Relaxed crystal structures

Li2MnSe2 (Pmma), relaxed in r2SCAN+rVV10:
{"group": "Pmma", "cell": {"a": 5.996, "b": 11.749, "c": 5.924}, "sites": [["Mn", "4g", 0, 0.1244, 0], ["Li", "4g", 0, 0.38, 0], ["Li", "4h", 0, 0.3654, 0.5], ["Se", "2e", 0.25, 0, 0.2398], ["Se", "4k", 0.25, 0.2496, 0.7657], ["Se", "2f", 0.25, 0.5, 0.2615]]}

Li2MnSe2 (Pmn21), relaxed in r2SCAN+rVV10:
{"group": "Pmn2_1", "cell": {"a": 4.147, "b": 8.367, "c": 6.002}, "sites": [["Li", "2a", 0, 0.1103, 0], ["Li", "2a", 0, 0.1517, 0.4956], ["Mn", "2a", 0, 0.6111, 0.5326], ["Se", "2a", 0, 0.3757, 0.7879], ["Se", "2a", 0, 0.878, 0.738]]}
